Relaxed structures from a DFT study of gaseous InF2; name: indium difluoride

They can include metastable forms and fragments. An ion may have rearranged or come apart. Learned potentials proposed many of the starting structures.

The cation of InF2 (2 F and 1 In atoms, charge +1, singlet), relaxed in ωB97X-D3(BJ):
3
pbc="F F F"
In 0 -0.001 -0.001
F 0.134 0.836 -1.639
F -0.134 -0.835 1.639

The anion of InF2 (2 F and 1 In atoms, charge -1, singlet), relaxed in ωB97X-D3(BJ):
3
pbc="F F F"
In -0.832 0.352 0.181
F 0.439 0.581 -1.45
F 0.392 -0.933 1.268
